Relaxed structures: C2/c Pd5B2(100) on Cmcm Y3Ge4(001)

3 cells of Pd5B2(100) on 4 of Y3Ge4(001), with [001] along [1-10]; the film is strained by +4.0% and +2.0% in the plane and −2.4% along its normal. The learned potential PET-MAD placed the film on the substrate, for up to three pairs of terminations. DFT then relaxed up to 6 Å on each side of the interface, with the rest of the substrate held and the rest of the film rigid, and the same atoms of each slab alone.

The interface (24 B, 32 Ge, 60 Pd and 24 Y atoms), relaxed in r2SCAN+rVV10:
140
Lattice="-2.0332 5.3167 0 -14.2324 -5.3167 0 0 0 38.4" pbc="T T F"
Ge -12.198 -0.581 6.607
Ge -8.132 -0.581 6.607
Ge -4.065 -0.581 6.607
Ge -2.032 4.736 6.607
Y -12.199 -3.563 7.708
Y -10.166 1.754 7.708
Y -6.099 1.754 7.708
Y -2.033 1.754 7.708
Ge -14.237 -1.264 7.946
Ge -10.171 -1.264 7.946
Ge -6.104 -1.264 7.946
Ge -4.071 4.052 7.946
Ge -14.229 -2.95 9.868
Ge -10.163 -2.95 9.868
Ge -8.13 2.366 9.868
Ge -4.063 2.366 9.868
Y -12.2 -0.5 9.967
Y -8.134 -0.5 9.967
Y -4.068 -0.5 9.967
Y -2.034 4.817 9.967
Ge -14.232 -1.276 11.92
Ge -10.166 -1.276 11.92
Ge -6.1 -1.276 11.92
Ge -4.066 4.041 11.92
Y -12.199 -3.515 12.094
Y -10.166 1.802 12.094
Y -6.1 1.802 12.094
Y -2.033 1.802 12.094
Ge -12.199 0 13.468
Ge -8.133 0 13.468
Ge -4.066 0 13.468
Ge 0 0 13.468
Y -10.199 -1.822 14.82
Y -6.116 -1.805 14.831
Y -4.041 3.509 14.836
Y -14.212 -1.826 14.864
Ge -12.183 -4.069 15.043
Ge -10.212 1.284 14.994
Ge -6.109 1.29 14.989
Ge -1.995 1.268 15.025
Y -8.198 0.493 16.874
Y -4.074 0.528 16.938
Y -14.202 -4.851 17.023
Ge -8.234 -2.41 17.044
Y -12.168 0.476 17.016
Ge -6.1 2.924 16.993
Ge -12.122 -2.473 17.107
Ge -2.025 2.865 17.084
Ge -6.332 1.244 18.893
Y -6.17 -1.695 19.011
Ge -10.06 1.249 19.021
Ge -2.029 1.174 19.021
Ge -12.148 -4.199 19.135
Y -14.086 -1.836 19.172
Y -4.172 3.562 19.333
Y -10.203 -1.766 19.452
Pd -4.253 0.642 20.038
Pd -14.23 -5.018 20.368
Pd -12.019 0.554 20.365
Pd -1.727 2.648 21.006
Pd -8.865 0.243 21.099
Pd -6.799 2.347 21.085
Pd -7.975 -2.639 21.275
Pd -12.083 -3.097 21.515
Pd -6.28 -0.431 21.521
Pd -14.022 -0.777 21.8
Pd -2.378 0.127 21.854
Pd -4.312 2.642 22.012
B -14.058 -2.849 22.234
B -2.717 4.184 22.177
B -9.318 -1.293 22.291
B -4.486 0.543 22.345
B -12.655 0.79 22.344
B -6.184 -2.282 22.436
Pd -11.042 -0.372 23.073
Pd -14.2 -4.678 23.238
Pd -9.762 -2.939 23.396
Pd -4.564 -1.275 23.418
Pd -6.242 1.289 23.568
Pd -1.435 3.115 23.559
Pd -12.851 -2.393 24.116
Pd -8.198 -0.711 24.056
Pd -8.899 2.103 24.107
Pd -13.559 0.391 24.223
Pd -3.447 1.155 24.211
Pd -3.904 4.061 24.251
B -13.207 -4.053 25.372
B -8.466 -2.327 25.414
B -12.214 -0.704 25.398
B -3.676 -0.557 25.441
B -7.444 1.077 25.385
B -2.669 2.863 25.487
Pd -10.813 0.852 25.738
Pd -10.558 -2.04 25.807
Pd -15.519 -0.84 25.845
Pd -5.814 -0.327 25.79
Pd -1.055 1.429 25.783
Pd -6.016 2.666 25.846
Pd -13.138 -2.189 26.84
Pd -8.394 -0.416 26.84
Pd -13.503 0.713 26.845
Pd -3.65 1.356 26.84
Pd -8.758 2.486 26.845
Pd -4.014 4.258 26.845
Pd -14.027 -4.668 28.086
Pd -9.283 -2.895 28.086
Pd -4.539 -1.123 28.086
Pd -11.176 -0.561 28.088
Pd -6.432 1.212 28.088
Pd -1.687 2.984 28.088
B -11.43 -2.733 28.156
B -6.686 -0.961 28.156
B -14.412 -0.81 28.162
B -1.942 0.811 28.156
B -9.668 0.962 28.162
B -4.923 2.735 28.162
Pd -13.246 -2.061 29.449
Pd -8.502 -0.289 29.449
Pd -3.758 1.484 29.449
Pd -13.505 0.882 29.451
Pd -8.76 2.655 29.451
Pd -4.016 4.427 29.451
Pd -10.583 -1.985 30.61
Pd -15.549 -0.806 30.609
Pd -5.839 -0.213 30.61
Pd -10.805 0.967 30.609
Pd -1.095 1.559 30.61
Pd -6.061 2.739 30.609
B -10.682 -3.916 31.371
B -14.181 -2.181 31.37
B -5.938 -2.143 31.371
B -9.437 -0.409 31.37
B -1.194 -0.371 31.371
B -4.693 1.363 31.37
Pd -12.75 -3.662 31.783
Pd -8.005 -1.89 31.783
Pd -12.796 -0.645 31.789
Pd -3.261 -0.118 31.783
Pd -8.052 1.127 31.789
Pd -3.308 2.899 31.789

The strained slab of C2/c Pd5B2(100) alone (24 B and 60 Pd atoms), relaxed in r2SCAN+rVV10:
84
Lattice="-2.0332 5.3167 0 -14.2324 -5.3167 0 0 0 24" pbc="T T F"
Pd -10.415 -1.634 6.594
Pd -15.955 -0.665 6.596
Pd -5.671 0.137 6.593
Pd -11.211 1.108 6.595
Pd -0.927 1.909 6.594
Pd -6.467 2.879 6.595
Pd -12.144 -3.791 7.187
Pd -7.401 -2.019 7.187
Pd -13.215 -1.153 7.173
Pd -2.657 -0.247 7.187
Pd -8.47 0.62 7.172
Pd -3.726 2.392 7.172
B -13.899 -2.938 8.035
B -9.155 -1.165 8.035
B -12.471 0.633 8.036
B -4.412 0.607 8.035
B -7.727 2.405 8.036
B -2.983 4.178 8.036
Pd -14.384 -4.732 9.061
Pd -9.64 -2.96 9.061
Pd -4.896 -1.188 9.061
Pd -10.902 -0.392 9.055
Pd -6.158 1.38 9.055
Pd -1.414 3.152 9.055
Pd -12.77 -2.526 9.774
Pd -8.025 -0.754 9.774
Pd -13.585 0.207 9.778
Pd -3.281 1.018 9.774
Pd -8.841 1.979 9.778
Pd -4.097 3.751 9.778
B -13.205 -4.136 11.032
B -8.461 -2.363 11.032
B -12.183 -0.722 11.021
B -3.717 -0.591 11.032
B -7.439 1.05 11.021
B -2.695 2.822 11.021
Pd -10.55 -2.053 11.456
Pd -15.569 -0.89 11.454
Pd -5.806 -0.281 11.456
Pd -10.825 0.882 11.454
Pd -1.062 1.492 11.456
Pd -6.08 2.654 11.454
Pd -13.155 -2.191 12.453
Pd -8.411 -0.419 12.453
Pd -13.519 0.711 12.458
Pd -3.667 1.353 12.453
Pd -8.775 2.483 12.458
Pd -4.031 4.255 12.458
Pd -14.044 -4.67 13.7
Pd -9.3 -2.898 13.7
Pd -4.555 -1.126 13.7
Pd -11.192 -0.563 13.701
Pd -6.448 1.209 13.701
Pd -1.704 2.981 13.701
B -11.447 -2.736 13.769
B -6.703 -0.964 13.769
B -14.428 -0.813 13.775
B -1.959 0.809 13.769
B -9.684 0.96 13.775
B -4.94 2.732 13.775
Pd -13.263 -2.064 15.063
Pd -8.518 -0.291 15.063
Pd -13.521 0.88 15.065
Pd -3.774 1.481 15.063
Pd -8.777 2.652 15.065
Pd -4.033 4.424 15.065
Pd -10.6 -1.988 16.224
Pd -15.566 -0.808 16.223
Pd -5.856 -0.215 16.224
Pd -10.822 0.964 16.223
Pd -1.112 1.557 16.224
Pd -6.078 2.736 16.223
B -10.699 -3.918 16.985
B -14.198 -2.184 16.984
B -5.955 -2.146 16.985
B -9.454 -0.411 16.984
B -1.21 -0.374 16.985
B -4.71 1.361 16.984
Pd -12.766 -3.665 17.396
Pd -8.022 -1.893 17.396
Pd -12.813 -0.648 17.402
Pd -3.278 -0.12 17.396
Pd -8.069 1.124 17.402
Pd -3.325 2.897 17.402

The interface (24 B, 32 Ge, 60 Pd and 24 Y atoms), relaxed in r2SCAN+rVV10:
140
Lattice="-2.0332 5.3167 0 -14.2324 -5.3167 0 0 0 38.4" pbc="T T F"
Ge -12.198 -0.581 6.526
Ge -8.132 -0.581 6.526
Ge -4.065 -0.581 6.526
Ge -2.032 4.736 6.526
Y -12.199 -3.563 7.627
Y -10.166 1.754 7.627
Y -6.099 1.754 7.627
Y -2.033 1.754 7.627
Ge -14.237 -1.264 7.865
Ge -10.171 -1.264 7.865
Ge -6.104 -1.264 7.865
Ge -4.071 4.052 7.865
Ge -14.229 -2.95 9.788
Ge -10.163 -2.95 9.788
Ge -8.13 2.366 9.788
Ge -4.063 2.366 9.788
Y -12.2 -0.5 9.886
Y -8.134 -0.5 9.886
Y -4.068 -0.5 9.886
Y -2.034 4.817 9.886
Ge -14.232 -1.276 11.839
Ge -10.166 -1.276 11.839
Ge -6.1 -1.276 11.839
Ge -4.066 4.041 11.839
Y -12.199 -3.515 12.014
Y -10.166 1.802 12.014
Y -6.1 1.802 12.014
Y -2.033 1.802 12.014
Ge -12.199 0 13.387
Ge -8.133 0 13.387
Ge -4.066 0 13.387
Ge 0 0 13.387
Y -14.238 -1.834 14.732
Y -10.162 -1.811 14.756
Y -6.087 -1.815 14.765
Y -4.06 3.481 14.771
Ge -12.201 -4.045 14.906
Ge -2.039 1.245 14.928
Ge -10.159 1.281 14.924
Ge -6.098 1.262 14.952
Y -12.226 0.482 16.816
Y -14.206 -4.844 16.855
Y -8.152 0.508 16.914
Y -4.056 0.464 16.918
Ge -12.257 -2.42 16.964
Ge -8.137 -2.413 16.969
Ge -6.083 2.843 17.029
Ge -1.938 2.856 16.961
Ge -12.161 -4.13 18.83
Ge -10.339 1.22 18.855
Ge -1.967 1.175 18.925
Ge -6.141 1.134 18.983
Y -3.837 3.564 19.032
Y -10.28 -1.725 19.053
Y -6.101 -1.762 19.249
Y -14.239 -1.72 19.335
Pd -14.091 -4.766 20.183
Pd -3.976 0.374 20.236
Pd -8.41 0.474 20.192
Pd -12.367 0.547 20.42
Pd -5.652 2.72 20.802
Pd -8.432 -2.672 20.899
Pd -12.265 -2.878 21.165
Pd -1.88 2.271 21.304
Pd -3.713 4.684 21.747
B -10.245 -3.003 21.849
Pd -10.608 -0.893 21.803
Pd -6.293 0.231 21.821
B -4.552 -0.988 21.926
B -12.815 -0.902 22.074
B -3.765 2.592 22.065
Pd -8.072 2.744 22.05
B -14.492 -4.322 22.208
B -8.361 0.613 22.324
Pd -14.589 0.272 22.898
Pd -14.062 -2.428 23.096
Pd -3.889 0.747 23.108
Pd -8.405 -1.223 23.243
Pd -10.125 1.315 23.259
Pd -5.374 3.212 23.34
Pd -10.664 -2.905 23.932
Pd -2.636 3.175 24.005
Pd -12.216 -0.506 24.137
Pd -1.02 0.643 24.175
Pd -5.702 -1.113 24.319
Pd -7.473 1.225 24.277
B -10.162 -0.879 24.699
B -5.411 0.946 24.728
B -9.106 2.616 24.729
B -13.788 0.794 24.816
B -4.285 4.33 24.826
B -15.031 -2.696 24.905
Pd -13.131 -3.28 25.837
Pd -8.387 -1.507 25.837
Pd -14.77 -0.857 25.842
Pd -3.643 0.265 25.837
Pd -10.026 0.915 25.842
Pd -5.282 2.687 25.842
Pd -11.094 -1.516 26.71
Pd -6.349 0.256 26.71
Pd -12.735 0.904 26.716
Pd -1.605 2.029 26.71
Pd -7.99 2.676 26.716
Pd -3.246 4.449 26.716
B -12.086 -3.189 27.687
B -15.616 -1.47 27.697
B -7.341 -1.417 27.687
B -10.872 0.303 27.697
B -2.597 0.355 27.687
B -6.128 2.075 27.697
Pd -13.729 -2.1 28.481
Pd -8.985 -0.327 28.481
Pd -15.111 0.424 28.494
Pd -4.24 1.445 28.481
Pd -10.367 2.196 28.494
Pd -5.623 3.968 28.494
Pd -11.009 -2.389 29.286
Pd -6.264 -0.617 29.286
Pd -12.216 0.196 29.292
Pd -1.52 1.156 29.286
Pd -7.472 1.969 29.292
Pd -2.728 3.741 29.292
B -9.665 -3.392 30.669
B -4.921 -1.62 30.669
B -12.546 -1.44 30.676
B -0.176 0.152 30.669
B -7.802 0.333 30.676
B -3.058 2.105 30.676
Pd -13.016 -3.586 30.966
Pd -8.272 -1.814 30.966
Pd -14.636 -1.148 30.951
Pd -3.528 -0.042 30.966
Pd -9.892 0.624 30.951
Pd -5.148 2.396 30.951
Pd -10.923 -1.908 31.88
Pd -6.179 -0.136 31.88
Pd -12.574 0.506 31.889
Pd -1.435 1.636 31.88
Pd -7.829 2.278 31.889
Pd -3.085 4.05 31.889

The strained slab of C2/c Pd5B2(100) alone (24 B and 60 Pd atoms), relaxed in r2SCAN+rVV10:
84
Lattice="-2.0332 5.3167 0 -14.2324 -5.3167 0 0 0 25.6" pbc="T T F"
Pd -13.147 -3.867 7.247
Pd -8.404 -2.088 7.246
Pd -14.327 -1.268 7.245
Pd -3.664 -0.312 7.247
Pd -9.581 0.506 7.246
Pd -4.843 2.287 7.246
Pd -11.422 -1.667 7.849
Pd -6.67 0.12 7.849
Pd -12.351 1.022 7.829
Pd -1.931 1.885 7.85
Pd -7.623 2.799 7.832
Pd -2.871 4.57 7.829
B -14.442 -4.281 8.698
B -9.698 -2.508 8.697
B -13.085 -0.728 8.701
B -4.953 -0.737 8.699
B -8.338 1.04 8.704
B -3.596 2.815 8.701
Pd -13.749 -2.532 9.709
Pd -9.001 -0.762 9.71
Pd -14.776 0.121 9.709
Pd -4.258 1.012 9.709
Pd -10.033 1.891 9.708
Pd -5.289 3.664 9.709
Pd -10.807 -2.766 10.511
Pd -6.056 -0.997 10.514
Pd -12.092 -0.208 10.521
Pd -1.315 0.777 10.513
Pd -7.351 1.559 10.525
Pd -2.605 3.335 10.522
B -14.998 -2.676 11.362
B -10.255 -0.904 11.361
B -13.747 0.828 11.369
B -5.509 0.868 11.361
B -9.005 2.6 11.368
B -4.26 4.372 11.369
Pd -13.128 -3.253 12.322
Pd -8.384 -1.481 12.322
Pd -14.767 -0.831 12.327
Pd -3.64 0.291 12.322
Pd -10.023 0.941 12.327
Pd -5.279 2.713 12.327
Pd -11.091 -1.49 13.195
Pd -6.347 0.283 13.195
Pd -12.732 0.93 13.202
Pd -1.603 2.055 13.195
Pd -7.988 2.703 13.202
Pd -3.243 4.475 13.202
B -12.083 -3.163 14.172
B -15.613 -1.443 14.182
B -7.339 -1.391 14.172
B -10.869 0.329 14.182
B -2.595 0.382 14.172
B -6.125 2.101 14.182
Pd -13.075 -4.867 14.979
Pd -8.331 -3.094 14.979
Pd -13.726 -2.073 14.966
Pd -3.587 -1.322 14.979
Pd -8.982 -0.301 14.966
Pd -4.238 1.471 14.966
Pd -11.006 -2.363 15.771
Pd -6.261 -0.59 15.771
Pd -12.213 0.223 15.777
Pd -1.517 1.182 15.771
Pd -7.469 1.995 15.777
Pd -2.725 3.767 15.777
B -9.662 -3.366 17.154
B -4.918 -1.594 17.154
B -12.543 -1.413 17.162
B -0.174 0.178 17.154
B -7.799 0.359 17.162
B -3.055 2.131 17.162
Pd -14.634 -1.122 17.436
Pd -9.89 0.65 17.436
Pd -5.145 2.422 17.436
Pd -13.013 -3.56 17.451
Pd -8.269 -1.787 17.451
Pd -3.525 -0.015 17.451
Pd -10.92 -1.882 18.365
Pd -6.176 -0.11 18.365
Pd -12.571 0.532 18.374
Pd -1.432 1.663 18.365
Pd -7.827 2.304 18.374
Pd -3.083 4.077 18.374

The interface (24 B, 32 Ge, 60 Pd and 24 Y atoms), relaxed in r2SCAN+rVV10:
140
Lattice="-2.0332 5.3167 0 -14.2324 -5.3167 0 0 0 38.4" pbc="T T F"
Ge -14.231 -2.832 6.627
Ge -10.165 -2.832 6.627
Ge -8.132 2.484 6.627
Ge -4.065 2.484 6.627
Y -12.199 -0.603 6.693
Y -8.133 -0.603 6.693
Y -4.066 -0.603 6.693
Y -2.033 4.714 6.693
Ge -14.234 -1.331 8.68
Ge -10.168 -1.331 8.68
Ge -6.101 -1.331 8.68
Ge -4.068 3.986 8.68
Y -12.199 -3.574 8.849
Y -10.166 1.742 8.849
Y -6.099 1.742 8.849
Y -2.033 1.742 8.849
Ge -12.199 -0.043 10.2
Ge -8.133 -0.043 10.2
Ge -4.066 -0.043 10.2
Ge -2.033 5.273 10.2
Y -14.232 -1.802 11.612
Y -10.166 -1.802 11.612
Y -6.1 -1.802 11.612
Y -4.066 3.515 11.612
Ge -12.199 -4.041 11.787
Ge -10.166 1.276 11.787
Ge -6.1 1.276 11.787
Ge -2.033 1.276 11.787
Y -14.232 -4.832 13.791
Ge -12.199 -2.416 13.791
Ge -8.133 -2.416 13.791
Y -12.199 0.485 13.791
Y -8.133 0.484 13.791
Y -4.066 0.484 13.791
Ge -6.1 2.901 13.791
Ge -2.033 2.901 13.791
Ge -12.25 -4.022 15.727
Ge -1.955 1.277 15.745
Ge -10.086 1.287 15.758
Ge -6.207 1.333 15.822
Y -14.209 -1.774 15.912
Y -10.187 -1.819 15.985
Y -6.119 -1.741 16.072
Y -4.121 3.527 16.132
Ge -4.054 0.42 16.923
Ge -12.223 0.129 17.082
Ge -1.965 4.925 17.538
Ge -8.263 -0.378 17.678
Y -12.196 -3.617 18.638
Y -1.733 1.665 18.641
Y -10.402 1.724 18.71
Ge -14.127 -1.319 18.839
Y -6.3 1.5 18.853
Ge -10.361 -1.287 19.022
Ge -6.271 -1.519 19.084
Pd -3.875 -0.725 19.236
Ge -3.586 3.925 19.329
Pd -8.294 -0.512 20.362
Pd -3.823 1.774 20.601
Pd -13.651 -2.841 20.924
Pd -13.805 0.089 20.853
Pd -8.836 2.221 20.911
Pd -1.779 3.728 21.111
Pd -10.369 -2.745 21.156
Pd -11.017 0.022 21.24
Pd -5.645 -0.323 21.327
Pd -1.505 0.482 21.304
B -3.476 -0.773 21.482
Pd -6.27 2.557 21.463
B -13.641 -4.851 21.803
B -12.045 -1.735 21.972
B -7.404 0.56 22.009
B -10.605 1.963 22.072
B -2.611 2.204 22.223
Pd -7.944 -1.5 23.012
Pd -4.186 3.365 23.044
Pd -12.374 -3.574 23.087
Pd -3.546 0.54 23.151
Pd -9.017 1.084 23.234
Pd -13.489 -0.904 23.297
Pd -10.8 -1.334 23.832
Pd -2.096 5.091 23.816
Pd -6.325 0.649 23.926
Pd -11.679 1.409 23.859
Pd -1.38 2.259 23.875
Pd -6.914 3.47 24.027
B -6.773 -1.318 24.745
B -2.002 0.379 24.69
B -5.233 2.3 24.66
B -11.434 -3.078 24.824
B -14.822 -1.3 24.804
B -10.101 0.415 24.831
Pd -13.379 -2.511 25.737
Pd -8.635 -0.738 25.737
Pd -13.774 0.384 25.742
Pd -3.891 1.034 25.737
Pd -9.029 2.156 25.742
Pd -4.285 3.928 25.742
Pd -10.673 -2.502 26.609
Pd -5.928 -0.73 26.609
Pd -11.065 0.395 26.616
Pd -1.184 1.042 26.609
Pd -6.321 2.167 26.616
Pd -1.577 3.939 26.616
B -14.425 -2.601 27.587
B -9.681 -0.829 27.587
B -4.936 0.943 27.587
B -12.928 0.996 27.596
B -8.184 2.768 27.596
B -3.439 4.541 27.596
Pd -12.782 -3.69 28.381
Pd -8.037 -1.918 28.381
Pd -13.432 -0.897 28.393
Pd -3.293 -0.146 28.381
Pd -8.688 0.875 28.393
Pd -3.944 2.647 28.393
Pd -10.758 -1.629 29.185
Pd -6.014 0.143 29.185
Pd -11.583 1.102 29.192
Pd -1.269 1.915 29.185
Pd -6.839 2.875 29.192
Pd -2.095 4.647 29.192
B -13.964 -4.351 30.576
B -9.22 -2.578 30.576
B -4.476 -0.806 30.576
B -12.101 -0.626 30.569
B -7.357 1.147 30.569
B -2.613 2.919 30.569
Pd -13.494 -2.204 30.865
Pd -8.75 -0.432 30.865
Pd -13.907 0.675 30.851
Pd -4.006 1.34 30.865
Pd -9.163 2.447 30.851
Pd -4.419 4.219 30.851
Pd -10.843 -2.11 31.779
Pd -6.099 -0.338 31.779
Pd -11.226 0.793 31.789
Pd -1.355 1.435 31.779
Pd -6.482 2.565 31.789
Pd -1.738 4.337 31.789
